Relaxed crystal structures

MgCd3 (Pm-3m), relaxed in r2SCAN:
{"group": "Pm-3m", "cell": {"a": 4.395}, "sites": [["Cd", "3c", 0, 0.5, 0.5], ["Mg", "1a", 0, 0, 0]]}

Cu3Zn (Pm-3m), relaxed in r2SCAN:
{"group": "Pm-3m", "cell": {"a": 3.625}, "sites": [["Cu", "3c", 0, 0.5, 0.5], ["Zn", "1a", 0, 0, 0]]}

Li3Al (Pm-3m), relaxed in r2SCAN:
{"group": "Pm-3m", "cell": {"a": 4.108}, "sites": [["Li", "3c", 0, 0.5, 0.5], ["Al", "1a", 0, 0, 0]]}

Li3Zn (Pm-3m), relaxed in r2SCAN:
{"group": "Pm-3m", "cell": {"a": 4.048}, "sites": [["Li", "3c", 0, 0.5, 0.5], ["Zn", "1a", 0, 0, 0]]}

Li3Cd (Pm-3m), relaxed in r2SCAN:
{"group": "Pm-3m", "cell": {"a": 4.201}, "sites": [["Li", "3c", 0, 0.5, 0.5], ["Cd", "1a", 0, 0, 0]]}

LiCd3 (Pm-3m), relaxed in r2SCAN:
{"group": "Pm-3m", "cell": {"a": 4.305}, "sites": [["Cd", "3c", 0, 0.5, 0.5], ["Li", "1a", 0, 0, 0]]}

LiCd3 (Pm-3m), relaxed in LDA:
{"group": "Pm-3m", "cell": {"a": 4.181}, "sites": [["Cd", "3c", 0, 0.5, 0.5], ["Li", "1a", 0, 0, 0]]}

Li3Hg (Pm-3m), relaxed in r2SCAN:
{"group": "Pm-3m", "cell": {"a": 4.126}, "sites": [["Li", "3c", 0, 0.5, 0.5], ["Hg", "1a", 0, 0, 0]]}
